Relaxed structures from a DFT study of these cases:
- As on Ga's site with added H near the interface of Al2O3 on As-terminated In0.5Ga0.5As(001)
- As on Ga's site near the interface of Al2O3 on As-terminated In0.5Ga0.5As(001)

They can include metastable forms and reference structures, such as a clean host or a free molecule. Learned potentials proposed many of the starting structures, and made any amorphous part.

A periodic cell (Al58As57Ga23H4In24O81), relaxed in HSE06:
247
Lattice="11.849 0 0 0 11.7451 0 -0.5169 -0.4714 31.2563" pbc="T T T"
As 0.928 0.721 0.21
As 7.946 2.057 0.244
As 4.125 4.662 0.177
As 8.11 7.722 0.257
As 10.628 4.792 0.382
H 5.219 5.695 0.394
As 0.636 6.458 0.483
As 3.457 9.323 0.632
As 9.588 9.668 0.636
In 5.783 8.693 1.544
In 11.792 2.727 1.553
Ga 2.646 11.45 1.591
Ga 8.516 -0.024 1.736
In 5.701 2.906 1.669
Ga 8.989 5.904 1.845
Ga 2.601 5.666 1.869
In 11.677 8.574 1.866
As 4.1 1.276 3.012
As 10.082 1.355 3.093
As 7.358 4.386 3.092
As 4.179 7.132 3.136
As 7.241 10.145 3.194
As 1.391 4.088 3.29
As 1.379 10.101 3.274
As 10.126 7.253 3.498
Ga 8.674 2.805 4.545
Ga 2.799 8.582 4.614
In 5.65 11.63 4.633
Ga 2.832 2.699 4.669
In 5.694 5.684 4.685
In 11.583 11.588 4.65
In 11.698 5.617 4.775
Ga 8.64 8.723 4.757
As 1.41 1.259 6.119
As 7.316 1.339 6.057
As 9.99 4.203 6.14
As 1.437 7.167 6.144
As 4.13 10.063 6.081
As 4.154 4.173 6.173
As 7.265 7.197 6.153
As 10.036 10.157 6.189
Ga 2.762 11.484 7.547
Ga 8.66 -0.107 7.586
In 5.752 2.719 7.639
In 11.638 2.744 7.562
Ga 2.773 5.693 7.592
Ga 8.645 5.722 7.604
In 11.652 8.629 7.605
In 5.707 8.668 7.647
As 4.183 1.127 9.004
As 1.287 4.312 9.028
As 10.042 1.324 9.065
As 7.28 4.272 9.108
As 4.119 7.151 9.084
As 10.021 7.194 9.076
As 1.397 10.099 9.086
As 7.336 10.154 9.071
In 11.673 -0.117 10.517
Ga 8.702 2.82 10.521
As 2.853 2.861 10.507
Ga 2.759 8.611 10.547
Ga 8.708 8.721 10.549
In 5.69 5.737 10.623
In 11.584 5.737 10.568
In 5.782 11.572 10.597
As 1.402 1.42 11.994
As 7.342 1.415 12.024
As 1.35 7.18 12.024
As 7.308 7.253 12.015
As 4.187 10.045 11.992
As 10.097 10.197 12.04
As 10.053 4.222 12.053
As 4.156 4.341 12.252
Ga 2.841 -0.133 13.307
Ga 8.655 5.742 13.422
Ga 8.766 0.006 13.478
In -0.179 8.694 13.52
In -0.161 2.858 13.608
In 5.84 2.864 13.624
Ga 2.661 5.766 13.583
In 5.756 8.66 13.614
As 4.154 1.277 14.814
As 1.436 10.301 14.821
As 9.982 7.176 14.884
As 7.414 10.3 14.895
As 4.006 7.205 15.008
As 10.141 1.379 15.134
As 7.339 4.462 15.1
As 1.378 4.291 15.18
Ga 8.789 8.818 16.319
Ga 2.857 8.953 16.338
In 5.652 -0.162 16.387
Ga 2.783 2.556 16.429
Ga 8.737 2.976 16.488
In 11.523 5.837 16.516
In -0.085 -0.184 16.605
In 5.514 5.759 16.599
As 0.743 8.04 17.512
As 6.588 8.011 17.53
H 8.452 0.361 17.738
As 2.13 0.599 17.79
As 7.348 1.402 17.765
As 4.58 3.535 17.762
As 10.642 9.525 17.917
As 4.717 9.663 17.913
As 10.01 4.531 18.267
H 1.053 7.751 18.967
Al 3.022 3.961 19.455
O 9.597 -0.217 19.756
O 1.423 4.673 19.764
O 6.894 5.911 19.836
Al -0.15 3.758 19.881
Al 6.931 7.854 19.922
O 0.004 1.971 19.975
Al 8.647 5.725 19.99
Al 1.578 1.062 20.093
Al 7.473 1.757 20.197
O 6.955 9.619 20.215
O 4.505 0.363 20.33
O 8.789 7.497 20.407
Al 10.406 1.067 20.512
O 9.141 2.354 20.529
Al 8.33 10.689 20.53
O 3.835 5.172 20.571
Al 5.613 10.821 20.594
O 2.756 2.511 20.669
O 6.102 2.803 20.715
Al 4.508 1.97 20.78
O 7.112 0.179 20.932
Al 5.489 5.756 20.884
Al 2.144 5.848 21.054
O 5.462 7.52 21.093
O 1.133 -0.117 21.284
O 2.643 7.528 21.41
O 11.16 3.873 21.605
O 8.754 4.97 21.616
O 0.404 6.392 21.606
Al 9.844 8.263 21.671
O -0.303 8.892 21.852
O 9.144 9.893 21.885
Al 9.346 3.334 22.026
Al 4.151 8.326 22.013
O 4.736 10.042 22.009
O 10.506 0.758 22.289
O 6.253 5.135 22.41
Al 1.089 7.858 22.392
Al 0.649 10.405 22.373
O 4.427 2.664 22.508
Al 6.191 3.335 22.466
O 2.002 4.771 22.51
O 7.804 2.557 22.649
Al 0.204 4.996 22.64
Al 2.725 3.204 22.738
Al 7.934 5.903 22.931
O 9.278 7.18 22.992
O 1.931 9.401 23.034
Al 9.739 10.864 23.231
Al 11.425 1.861 23.337
O 1.252 2.434 23.304
Al 4.801 10.982 23.573
O 10.111 3.01 23.681
O 4.11 7.725 23.716
O 5.9 0.751 23.755
O 11.413 10.739 23.824
O 8.473 0.033 24.018
Al 7.476 1.493 24.024
O 3.547 0.517 24.113
O 1.246 7.296 24.087
O 7.094 7.055 24.239
O 6.131 3.153 24.316
O -0.395 5.176 24.324
Al 4.645 1.942 24.436
O 8.324 4.861 24.393
O 6.133 10.009 24.366
O 9.05 9.449 24.525
O 3.234 3.299 24.611
Al 8.808 7.727 24.627
Al 2.587 8.57 24.558
Al 5.395 7.183 24.784
O 3.771 9.971 24.844
Al 9.969 4.297 24.907
O -0.01 1.405 25.006
Al 7.71 10.456 24.954
Al 6.685 4.635 25.106
Al 1.544 2.393 25.202
O 5.117 5.478 25.259
Al 0.832 6.085 25.325
Al -0.117 -0.276 25.401
Al 3.031 -0.295 25.665
O 7.903 1.668 25.815
Al 3.604 4.612 25.804
O 2.49 5.905 25.941
O 1.366 10.742 25.933
O 9.584 6.986 25.955
Al 5.321 9.845 25.985
O 1.004 3.691 26.229
O 2.472 1.303 26.274
O 4.949 1.975 26.259
O 5.33 8.089 26.313
O 2.236 8.437 26.312
O 10.338 0.054 26.485
O 9.868 3.454 26.453
Al 9.528 1.671 26.61
O 7.11 10.25 26.588
Al 6.56 2.336 26.764
O 6.821 4.098 26.752
O 0.309 6.706 26.909
O 4.421 11.108 26.871
Al 10.6 7.551 27.24
O 11.155 9.25 27.264
Al 1.147 9.554 27.337
O 3.518 3.852 27.445
Al 3.508 2.033 27.53
Al 2.16 6.985 27.471
Al 1.122 3.655 27.967
Al 5.215 7.615 28.047
Al 10.638 10.824 27.986
O 3.843 6.524 28.25
Al 7.696 10.017 28.25
Al 9.701 3.707 28.314
Al 6.764 4.846 28.348
O 9.381 1.934 28.376
O 6.904 2.024 28.428
O 6.596 6.579 28.42
O 8.404 8.465 28.376
O 0.479 11.122 28.368
O 1.862 2.125 28.606
Al 4.759 11.215 28.635
O 11.368 4.101 28.668
O 1.694 5.289 28.694
O 1.789 8.446 28.651
O 9.055 11.114 28.705
O 8.471 4.915 28.752
O 10.348 6.756 28.825
O 4.715 9.155 28.778
O 4.462 1.333 28.891
Al 3.623 4.885 28.966
O 6.554 11.17 29.002
Al 8.445 6.859 29.091
Al 8 0.801 29.203
O 5.433 4.097 29.213
O 2.991 11.034 29.184
Al 1.565 0.454 29.342
Al -0.074 5.73 29.324
Al 3.072 9.272 29.582
Al 5.67 2.353 29.697
H 9.483 9.41 30.462

A periodic cell (Al58As57Ga23H5In24O81, charge -1), relaxed in r2SCAN:
248
Lattice="11.849 0 0 0 11.7451 0 -0.5169 -0.4714 31.2563" pbc="T T T"
As 4.089 4.608 0.148
As 0.928 0.738 0.187
As 7.924 2.059 0.235
As 8.104 7.722 0.222
As 10.614 4.798 0.37
H 5.177 5.646 0.379
As 0.638 6.467 0.479
As 3.456 9.35 0.618
As 9.585 9.68 0.608
In 11.788 2.735 1.541
In 5.774 8.688 1.534
Ga 2.621 11.454 1.59
Ga 8.499 -0.026 1.721
In 5.706 2.905 1.696
Ga 8.975 5.914 1.831
Ga 2.581 5.621 1.853
In 11.658 8.58 1.874
As 4.086 1.268 3.006
As 10.07 1.357 3.049
As 7.359 4.412 3.101
As 4.162 7.091 3.077
As 7.243 10.136 3.181
As 1.375 4.078 3.3
As 1.359 10.112 3.272
As 10.099 7.254 3.497
Ga 8.701 2.812 4.517
Ga 2.777 8.524 4.538
In 5.645 11.623 4.631
In 11.526 11.593 4.646
Ga 2.826 2.682 4.668
In 5.673 5.711 4.695
In 11.675 5.619 4.79
Ga 8.624 8.718 4.775
As 7.387 1.317 5.998
As 4.14 9.943 5.981
As 1.353 1.267 6.084
As 1.425 7.186 6.12
As 4.105 4.211 6.151
As 9.975 4.195 6.15
As 7.235 7.227 6.184
As 9.992 10.166 6.211
Ga 2.668 11.328 7.313
In 5.847 2.802 7.471
In 11.708 2.863 7.631
Ga 2.655 5.674 7.622
Ga 8.632 5.739 7.605
In 11.625 8.63 7.605
In 5.734 8.736 7.739
Ga 8.62 11.615 7.668
As 4.357 0.893 8.47
H 3.329 1.888 9.002
As 10.072 1.355 9.052
As 1.485 4.194 9.145
As 7.282 4.26 9.118
As 4.095 7.142 9.062
As 9.977 7.224 9.088
As 1.406 10.103 9.064
As 7.179 10.345 9.245
In 11.644 5.684 10.412
In -0.102 -0.036 10.52
Ga 8.736 2.818 10.536
Ga 2.759 8.595 10.543
Ga 8.644 8.8 10.515
In 5.641 5.71 10.616
In 5.385 0.24 10.807
As 3.414 2.475 11.129
As 10.095 4.254 12.028
As 1.32 7.159 11.996
As 7.305 7.236 11.999
As 4.131 10.04 12.027
As 10.136 10.225 12.02
As 7.377 1.448 12.068
As 1.478 1.37 12.172
As 4.226 4.365 12.439
Ga 8.679 5.744 13.399
Ga 8.794 -0.01 13.475
In -0.188 8.676 13.499
Ga 2.775 11.495 13.452
In -0.167 2.865 13.624
Ga 2.599 5.789 13.608
In 5.765 8.658 13.596
In 5.928 2.86 13.747
As 4.168 1.238 14.828
As 9.98 7.175 14.885
As 1.405 10.188 14.945
As 7.436 10.288 14.898
As 4.008 7.187 15.022
As 10.157 1.356 15.157
As 1.382 4.277 15.214
As 7.426 4.487 15.165
Ga 8.796 8.804 16.335
In 5.664 -0.187 16.398
Ga 2.81 2.52 16.437
Ga 2.855 8.872 16.423
Ga 8.776 2.954 16.511
In 11.514 5.824 16.515
In 5.539 5.745 16.607
In -0.103 -0.218 16.666
As 6.599 8 17.544
As 0.74 7.976 17.614
H 8.459 0.342 17.753
As 2.122 0.598 17.818
As 7.361 1.389 17.77
As 4.584 3.523 17.785
As 10.626 9.479 17.988
As 4.721 9.654 17.958
As 10.011 4.523 18.281
H 0.975 7.63 19.072
Al 3.016 3.971 19.446
O 9.607 -0.219 19.764
O 1.418 4.683 19.76
O 6.895 5.897 19.835
Al -0.152 3.766 19.88
Al 6.941 7.849 19.925
O 0.01 1.98 19.988
Al 8.649 5.711 19.986
Al 1.589 1.077 20.106
Al 7.482 1.758 20.188
O 6.964 9.613 20.219
O 4.503 0.384 20.332
O 8.788 7.485 20.413
Al 10.414 1.069 20.513
O 9.148 2.352 20.535
Al 8.332 10.687 20.534
O 3.831 5.179 20.57
Al 5.602 10.818 20.558
O 2.748 2.531 20.685
O 6.124 2.821 20.708
Al 4.518 2.002 20.75
O 7.111 0.18 20.925
Al 5.489 5.753 20.882
Al 2.14 5.861 21.044
O 5.468 7.519 21.093
O 1.153 -0.097 21.305
O 2.642 7.539 21.403
O 11.16 3.879 21.608
O 8.756 4.97 21.618
O 0.393 6.407 21.6
Al 9.861 8.262 21.659
O -0.292 8.912 21.845
O 9.145 9.887 21.889
Al 9.349 3.336 22.031
Al 4.156 8.331 22.001
O 4.734 10.047 21.991
O 10.511 0.756 22.291
O 6.255 5.144 22.415
Al 1.092 7.87 22.388
Al 0.664 10.418 22.381
O 4.437 2.679 22.495
Al 6.199 3.343 22.463
O 2 4.786 22.506
Al 0.199 5.01 22.636
O 7.811 2.562 22.654
Al 2.725 3.21 22.713
Al 7.94 5.917 22.926
O 9.309 7.178 22.991
O 1.945 9.409 23.036
Al 9.753 10.87 23.224
Al 11.427 1.865 23.34
O 1.254 2.441 23.297
Al 4.808 10.989 23.551
O 5.904 0.754 23.747
O 10.111 3.012 23.69
O 4.115 7.726 23.707
O 11.424 10.738 23.828
O 8.481 0.036 24.009
Al 7.482 1.493 24.022
O 3.544 0.526 24.095
O 1.248 7.304 24.084
O 7.108 7.083 24.218
O 6.131 3.157 24.312
O -0.398 5.185 24.319
O 6.146 10.01 24.346
Al 4.647 1.952 24.422
O 8.324 4.869 24.39
O 9.074 9.453 24.534
O 3.238 3.308 24.603
Al 8.827 7.732 24.622
Al 2.599 8.574 24.556
Al 5.411 7.195 24.77
O 3.782 9.979 24.831
Al 9.969 4.309 24.913
Al 7.722 10.455 24.946
O -0.008 1.41 25.011
Al 6.692 4.63 25.106
Al 1.547 2.404 25.194
O 5.133 5.49 25.255
Al 0.836 6.083 25.317
Al -0.114 -0.274 25.404
Al 3.035 -0.288 25.652
O 7.906 1.668 25.815
Al 3.619 4.623 25.792
O 2.498 5.91 25.928
O 9.588 6.965 25.95
O 1.376 10.744 25.923
Al 5.329 9.857 25.97
O 4.951 1.974 26.25
O 0.995 3.704 26.219
O 2.472 1.31 26.265
O 5.337 8.1 26.3
O 2.257 8.442 26.314
O 10.331 0.05 26.48
O 9.869 3.462 26.457
Al 9.533 1.674 26.61
O 7.115 10.263 26.579
Al 6.561 2.329 26.77
O 6.827 4.091 26.75
O 0.314 6.715 26.894
O 4.427 11.119 26.86
Al 10.603 7.553 27.232
O 11.16 9.253 27.25
Al 1.156 9.559 27.331
O 3.525 3.859 27.433
Al 3.511 2.039 27.523
Al 2.162 6.982 27.471
Al 1.118 3.667 27.96
Al 5.218 7.624 28.034
Al 10.636 10.823 27.985
O 3.852 6.527 28.239
Al 7.701 10.019 28.242
Al 9.704 3.708 28.323
Al 6.768 4.853 28.339
O 8.424 8.466 28.341
O 9.386 1.933 28.379
O 6.902 2.026 28.434
O 6.605 6.588 28.393
O 0.48 11.131 28.351
O 1.86 2.136 28.592
Al 4.759 11.22 28.628
O 11.371 4.108 28.67
O 8.476 4.922 28.745
O 1.696 5.306 28.675
O 1.782 8.445 28.65
O 9.056 11.116 28.708
O 10.357 6.762 28.821
O 4.711 9.161 28.766
O 4.462 1.339 28.884
Al 3.634 4.887 28.962
O 6.553 11.169 28.996
Al 8.453 6.864 29.079
Al 8 0.804 29.212
O 5.435 4.109 29.205
O 2.983 11.038 29.159
Al 1.563 0.464 29.331
Al -0.069 5.739 29.333
Al 3.068 9.278 29.576
Al 5.663 2.363 29.71
H 9.518 9.403 30.441

A periodic cell (Al58As57Ga23H5In24O81, charge -1), relaxed in r2SCAN:
248
Lattice="11.849 0 0 0 11.7451 0 -0.5169 -0.4714 31.2563" pbc="T T T"
As 0.948 0.719 0.203
As 7.947 2.049 0.241
As 4.097 4.636 0.162
As 8.117 7.708 0.237
As 10.636 4.79 0.384
H 5.204 5.654 0.389
As 0.653 6.465 0.49
As 3.478 9.329 0.624
As 9.599 9.666 0.623
In 11.817 2.726 1.549
In 5.793 8.676 1.557
Ga 2.646 11.434 1.603
In 5.699 2.89 1.671
Ga 8.53 11.713 1.733
Ga 8.99 5.9 1.842
Ga 2.603 5.648 1.88
In 11.673 8.572 1.891
As 4.095 1.262 3.019
As 10.117 1.338 3.066
As 7.356 4.385 3.077
As 4.183 7.106 3.139
As 7.259 10.136 3.196
As 1.401 4.082 3.309
As 1.392 10.087 3.292
As 10.122 7.237 3.509
Ga 8.705 2.797 4.479
Ga 2.809 8.549 4.62
In 5.642 11.604 4.644
Ga 2.84 2.689 4.683
In 5.698 5.669 4.709
In 11.604 11.59 4.676
In 11.693 5.599 4.809
Ga 8.65 8.713 4.771
As 7.388 1.317 5.966
As 1.431 1.271 6.147
As 9.957 4.17 6.119
As 4.109 10.031 6.079
As 4.151 4.159 6.206
As 1.452 7.146 6.164
As 7.272 7.195 6.165
As 10.048 10.144 6.201
In 5.921 2.774 7.54
In 11.611 2.736 7.588
Ga 8.66 5.713 7.607
In 11.686 8.637 7.638
Ga 2.783 11.492 7.574
Ga 8.658 11.627 7.588
Ga 2.796 5.699 7.652
In 5.702 8.662 7.665
As 4.64 0.866 8.734
As 1.159 4.413 9.016
As 10.008 1.303 9.075
As 7.295 4.308 9.14
As 4.14 7.147 9.126
As 10.038 7.179 9.08
As 1.405 10.133 9.124
As 7.388 10.093 9.083
H 3.752 1.891 9.618
As 1.974 2.284 9.905
Ga 8.688 2.806 10.521
In 11.604 -0.146 10.582
Ga 2.749 8.61 10.551
Ga 8.697 8.642 10.558
In 5.592 5.633 10.721
In 11.55 5.785 10.675
In 5.911 11.491 10.694
As 3.942 4.096 12.03
As 7.258 7.211 12.009
As 4.158 10.067 12.008
As 1.233 1.403 12.091
As 7.354 1.447 12.084
As 10.009 4.219 12.089
As 1.388 7.186 12.074
As 10.031 10.126 12.06
Ga 2.818 -0.079 13.312
Ga 8.615 5.748 13.442
Ga 8.761 -0.007 13.498
In 5.736 2.973 13.546
Ga 2.78 5.662 13.491
In -0.181 8.69 13.54
In 5.735 8.648 13.617
In -0.223 2.891 13.697
As 4.165 1.291 14.813
As 1.433 10.314 14.828
As 9.973 7.16 14.896
As 7.408 10.283 14.904
As 3.986 7.166 14.995
As 7.309 4.445 15.101
As 10.108 1.358 15.182
As 1.411 4.301 15.187
Ga 8.786 8.804 16.33
Ga 2.846 8.926 16.317
In 5.634 -0.178 16.377
Ga 2.774 2.537 16.426
Ga 8.693 2.958 16.486
In 11.536 5.819 16.513
In -0.092 -0.197 16.637
In 5.513 5.754 16.603
As 0.75 8.024 17.528
As 6.585 8.005 17.539
H 8.425 0.351 17.748
As 2.124 0.603 17.815
As 7.318 1.388 17.777
As 4.561 3.523 17.784
As 10.634 9.501 17.948
As 4.69 9.654 17.922
As 9.99 4.536 18.267
H 1.078 7.736 18.98
Al 3 3.979 19.444
O 9.597 -0.217 19.76
O 1.402 4.692 19.761
O 6.887 5.91 19.837
Al -0.172 3.774 19.871
Al 6.926 7.86 19.921
O -0.003 1.986 19.981
Al 8.643 5.726 19.982
Al 1.576 1.085 20.101
Al 7.469 1.764 20.189
O 6.947 9.626 20.214
O 4.499 0.395 20.334
O 8.778 7.501 20.413
Al 10.402 1.074 20.507
O 9.136 2.357 20.533
Al 8.322 10.693 20.531
O 3.82 5.186 20.571
Al 5.599 10.834 20.571
Al 4.507 2.016 20.741
O 2.733 2.539 20.689
O 6.116 2.832 20.709
O 7.107 0.189 20.938
Al 5.479 5.762 20.881
Al 2.129 5.867 21.046
O 5.456 7.527 21.092
O 1.144 -0.088 21.303
O 2.631 7.545 21.405
O 11.149 3.884 21.604
O 8.747 4.978 21.616
O 0.383 6.415 21.603
Al 9.851 8.269 21.661
O -0.301 8.919 21.846
O 9.134 9.894 21.889
Al 9.339 3.344 22.027
Al 4.146 8.339 22.002
O 4.726 10.055 21.995
O 10.501 0.761 22.288
O 6.245 5.152 22.415
Al 1.082 7.876 22.39
Al 0.658 10.425 22.378
O 4.428 2.685 22.494
Al 6.189 3.35 22.463
O 1.988 4.789 22.507
Al 0.188 5.014 22.634
O 7.803 2.571 22.656
Al 2.714 3.212 22.707
Al 7.931 5.923 22.925
O 9.302 7.183 22.992
O 1.937 9.416 23.038
Al 9.747 10.881 23.218
Al 11.419 1.869 23.338
O 1.246 2.442 23.3
Al 4.801 10.995 23.555
O 5.897 0.761 23.748
O 10.104 3.017 23.687
O 4.108 7.732 23.708
O 11.417 10.747 23.825
O 8.476 0.041 24.011
Al 7.476 1.497 24.02
O 3.538 0.531 24.1
O 1.241 7.311 24.087
O 7.101 7.089 24.219
O 6.122 3.163 24.314
O 11.445 5.189 24.319
Al 4.639 1.958 24.422
O 8.317 4.876 24.391
O 6.141 10.019 24.351
O 9.07 9.456 24.535
O 3.231 3.31 24.605
Al 8.822 7.735 24.625
Al 2.592 8.58 24.558
Al 5.404 7.197 24.77
O 3.777 9.983 24.835
Al 9.962 4.314 24.91
Al 7.72 10.458 24.948
O -0.019 1.416 25.013
Al 6.686 4.633 25.109
Al 1.541 2.407 25.195
O 5.128 5.493 25.26
Al 0.831 6.087 25.316
Al -0.119 -0.27 25.402
Al 3.03 -0.284 25.656
O 7.902 1.671 25.814
Al 3.613 4.624 25.795
O 2.493 5.913 25.93
O 1.369 10.747 25.925
O 9.581 6.971 25.956
Al 5.325 9.859 25.973
O 0.991 3.706 26.223
O 2.466 1.314 26.27
O 4.946 1.977 26.253
O 5.334 8.101 26.301
O 2.254 8.446 26.317
O 10.328 0.048 26.481
O 9.865 3.465 26.454
Al 9.533 1.674 26.604
O 7.114 10.261 26.583
Al 6.558 2.33 26.772
O 6.823 4.093 26.753
O 0.311 6.716 26.895
O 4.423 11.121 26.865
Al 10.601 7.552 27.237
O 11.158 9.252 27.258
Al 1.154 9.561 27.336
O 3.52 3.861 27.438
Al 3.509 2.041 27.526
Al 2.158 6.985 27.471
Al 1.116 3.666 27.963
Al 5.218 7.622 28.033
Al 10.636 10.824 27.987
O 3.849 6.529 28.241
Al 7.7 10.018 28.246
Al 9.703 3.707 28.316
Al 6.766 4.85 28.344
O 9.386 1.932 28.374
O 6.903 2.026 28.437
O 6.602 6.585 28.4
O 8.418 8.464 28.354
O 0.48 11.134 28.357
O 1.859 2.136 28.601
Al 4.76 11.219 28.632
O 11.368 4.106 28.673
O 1.693 5.306 28.682
O 1.783 8.447 28.655
O 9.057 11.113 28.712
O 8.475 4.917 28.752
O 10.356 6.759 28.827
O 4.715 9.16 28.767
O 4.461 1.339 28.889
Al 3.629 4.891 28.966
O 6.553 11.169 28.998
Al 8.452 6.86 29.086
Al 8.004 0.802 29.211
O 5.433 4.105 29.21
O 2.986 11.034 29.169
Al 1.567 0.461 29.339
Al -0.072 5.734 29.342
Al 3.073 9.273 29.58
Al 5.666 2.36 29.711
H 9.529 9.39 30.455

A periodic cell (Al58As57Ga23H5In24O81, charge +1), relaxed in r2SCAN:
248
Lattice="11.849 0 0 0 11.7451 0 -0.5169 -0.4714 31.2563" pbc="T T T"
As 0.901 0.788 0.194
As 7.931 2.089 0.246
As 4.105 4.741 0.199
As 8.089 7.77 0.241
As 10.621 4.871 0.401
H 5.22 5.754 0.403
As 0.647 6.53 0.487
As 3.449 9.403 0.639
As 9.569 9.729 0.629
In 5.776 8.752 1.536
In 11.773 2.791 1.553
In 5.671 2.967 1.644
Ga 2.628 11.536 1.561
Ga 8.498 0.027 1.738
Ga 8.968 5.979 1.843
Ga 2.593 5.75 1.897
In 11.67 8.65 1.86
As 4.083 1.336 3.009
As 10.046 1.421 3.106
As 7.321 4.454 3.06
As 4.16 7.237 3.167
As 1.361 10.222 3.244
As 7.222 10.206 3.207
As 1.391 4.142 3.297
As 10.103 7.332 3.49
Ga 8.598 2.871 4.511
In 5.635 -0.045 4.639
Ga 2.79 8.759 4.588
Ga 2.826 2.751 4.665
In 5.679 5.745 4.672
In 11.682 5.686 4.742
In 11.562 11.662 4.659
Ga 8.623 8.789 4.751
As 1.419 7.335 6.025
As 1.414 1.317 6.146
As 7.277 1.405 6.095
As 9.911 4.274 6.054
As 7.248 7.259 6.142
As 4.134 4.232 6.169
As 4.108 10.198 6.155
As 10.008 10.223 6.19
In 11.523 2.782 7.442
Ga 2.765 5.88 7.416
Ga 8.646 -0.056 7.598
Ga 8.629 5.78 7.57
In 5.688 8.713 7.645
In 11.634 8.692 7.586
In 5.726 2.816 7.681
Ga 2.715 11.585 7.657
As 0.956 4.737 8.576
As 10.075 1.338 9.068
As 7.346 4.289 9.105
As 4.111 7.148 9.054
As 9.962 7.277 9.052
As 1.406 10.09 9.118
As 7.315 10.195 9.077
As 4.215 1.217 9.205
H 1.832 3.847 9.47
In 11.671 -0.146 10.539
Ga 8.738 2.807 10.523
In 11.498 5.818 10.546
Ga 8.651 8.731 10.546
In 5.685 5.692 10.565
Ga 2.776 8.573 10.551
As 2.856 2.663 10.713
In 5.822 11.538 10.712
As 10.114 4.171 12.042
As 1.394 7.09 12.002
As 7.313 7.173 12.007
As 4.221 9.95 12.022
As 10.107 10.13 12.046
As 1.47 1.219 12.137
As 7.439 1.369 12.053
As 4.237 4.127 12.186
Ga 8.685 5.663 13.408
Ga 2.889 11.425 13.421
Ga 8.815 -0.071 13.512
Ga 2.664 5.588 13.523
In -0.158 8.593 13.502
In -0.136 2.772 13.635
In 5.797 8.564 13.643
In 5.922 2.733 13.685
As 4.182 1.18 14.839
As 4.035 7.031 14.94
As 9.987 7.104 14.866
As 1.434 10.154 14.866
As 7.441 10.235 14.908
As 7.386 4.392 15.107
As 10.167 1.295 15.167
As 1.405 4.198 15.19
Ga 8.804 8.736 16.325
Ga 2.869 8.769 16.298
Ga 2.808 2.455 16.448
In 5.665 11.488 16.427
Ga 8.753 2.895 16.516
In 11.522 5.755 16.501
In 5.544 5.663 16.612
In -0.068 11.458 16.654
As 0.766 7.916 17.541
As 6.606 7.926 17.512
H 8.457 0.292 17.771
As 2.146 0.514 17.804
As 7.351 1.331 17.796
As 4.581 3.469 17.772
As 10.652 9.411 17.949
As 4.675 9.53 17.868
As 9.998 4.485 18.261
H 1.058 7.602 18.994
Al 3.024 3.949 19.445
O 9.644 -0.25 19.742
O 1.423 4.665 19.746
O 6.887 5.893 19.826
Al -0.145 3.745 19.872
Al 6.934 7.847 19.913
O 0.018 1.961 19.956
Al 8.64 5.706 19.979
Al 1.589 1.053 20.085
Al 7.485 1.747 20.23
O 6.961 9.627 20.17
O 4.57 0.353 20.3
O 8.786 7.483 20.399
Al 10.427 1.049 20.506
O 9.158 2.335 20.524
Al 8.366 10.667 20.516
O 2.763 2.484 20.614
O 3.835 5.169 20.551
O 6.108 2.797 20.711
Al 5.671 10.834 20.661
Al 4.51 1.963 20.761
Al 5.485 5.755 20.881
O 7.17 0.164 20.985
Al 2.144 5.848 21.036
O 5.471 7.525 21.086
O 1.157 -0.115 21.29
O 2.651 7.524 21.404
O 11.163 3.868 21.593
O 8.754 4.96 21.606
O 0.399 6.396 21.591
Al 9.867 8.241 21.659
O -0.288 8.897 21.842
O 9.147 9.864 21.881
Al 9.352 3.326 22.021
Al 4.156 8.326 22.012
O 4.756 10.043 22.022
O 10.517 0.745 22.283
O 6.249 5.136 22.406
Al 1.098 7.857 22.388
Al 0.667 10.406 22.376
O 4.414 2.664 22.493
Al 6.185 3.336 22.463
O 2.001 4.772 22.497
O 7.803 2.553 22.636
Al 0.198 4.999 22.629
Al 2.729 3.218 22.784
Al 7.935 5.904 22.922
O 9.305 7.162 22.987
O 1.952 9.4 23.032
Al 9.747 10.843 23.227
Al 11.422 1.85 23.345
O 1.251 2.431 23.318
Al 4.804 10.981 23.587
O 5.902 0.751 23.742
O 10.109 3.006 23.679
O 4.117 7.723 23.716
O 11.424 10.729 23.823
O 8.485 0.025 24.01
Al 7.487 1.482 24.011
O 3.545 0.52 24.119
O 1.247 7.296 24.086
O 7.105 7.073 24.218
O 6.123 3.156 24.309
O -0.395 5.175 24.314
Al 4.65 1.942 24.439
O 8.319 4.858 24.384
O 6.147 10.012 24.373
O 9.07 9.443 24.53
O 3.239 3.308 24.622
Al 8.823 7.721 24.62
Al 2.596 8.568 24.563
Al 5.412 7.194 24.782
Al 9.966 4.304 24.903
O 3.778 9.972 24.851
O -0.03 1.403 25.024
Al 7.728 10.453 24.965
Al 6.689 4.627 25.11
Al 1.525 2.392 25.221
O 5.132 5.489 25.265
Al 0.831 6.078 25.322
Al -0.126 -0.288 25.404
Al 3.029 -0.294 25.673
O 7.908 1.667 25.805
Al 3.622 4.626 25.81
O 2.492 5.905 25.939
O 1.366 10.743 25.936
O 9.581 6.96 25.954
Al 5.331 9.854 25.994
O 0.985 3.698 26.238
O 2.466 1.307 26.283
O 4.952 1.969 26.261
O 5.342 8.096 26.317
O 2.245 8.438 26.321
O 9.868 3.459 26.449
O 10.318 0.032 26.481
Al 9.538 1.666 26.599
O 7.118 10.268 26.599
Al 6.567 2.325 26.765
O 6.824 4.089 26.757
O 0.308 6.702 26.907
O 4.423 11.115 26.88
Al 10.598 7.546 27.234
O 11.153 9.245 27.257
Al 1.146 9.554 27.339
O 3.529 3.861 27.448
Al 3.509 2.041 27.534
Al 2.158 6.983 27.474
Al 1.104 3.664 27.977
Al 5.217 7.623 28.05
Al 10.628 10.816 27.989
O 3.845 6.53 28.249
Al 9.697 3.71 28.299
Al 7.693 10.023 28.263
O 9.386 1.933 28.371
O 6.906 2.023 28.431
Al 6.76 4.843 28.351
O 6.597 6.58 28.421
O 8.406 8.468 28.367
O 0.468 11.126 28.37
O 1.859 2.141 28.609
Al 4.754 11.221 28.646
O 11.356 4.11 28.687
O 1.691 5.297 28.697
O 1.777 8.443 28.661
O 9.055 11.116 28.726
O 8.469 4.913 28.761
O 10.344 6.763 28.828
O 4.706 9.16 28.786
O 4.457 1.341 28.901
Al 3.623 4.895 28.972
O 6.55 11.176 29.019
Al 8.442 6.861 29.081
Al 8.009 0.809 29.21
O 5.427 4.1 29.227
O 2.974 11.044 29.177
Al 1.551 0.469 29.331
Al -0.078 5.744 29.333
Al 3.059 9.282 29.58
Al 5.673 2.355 29.697
H 9.464 9.473 30.456
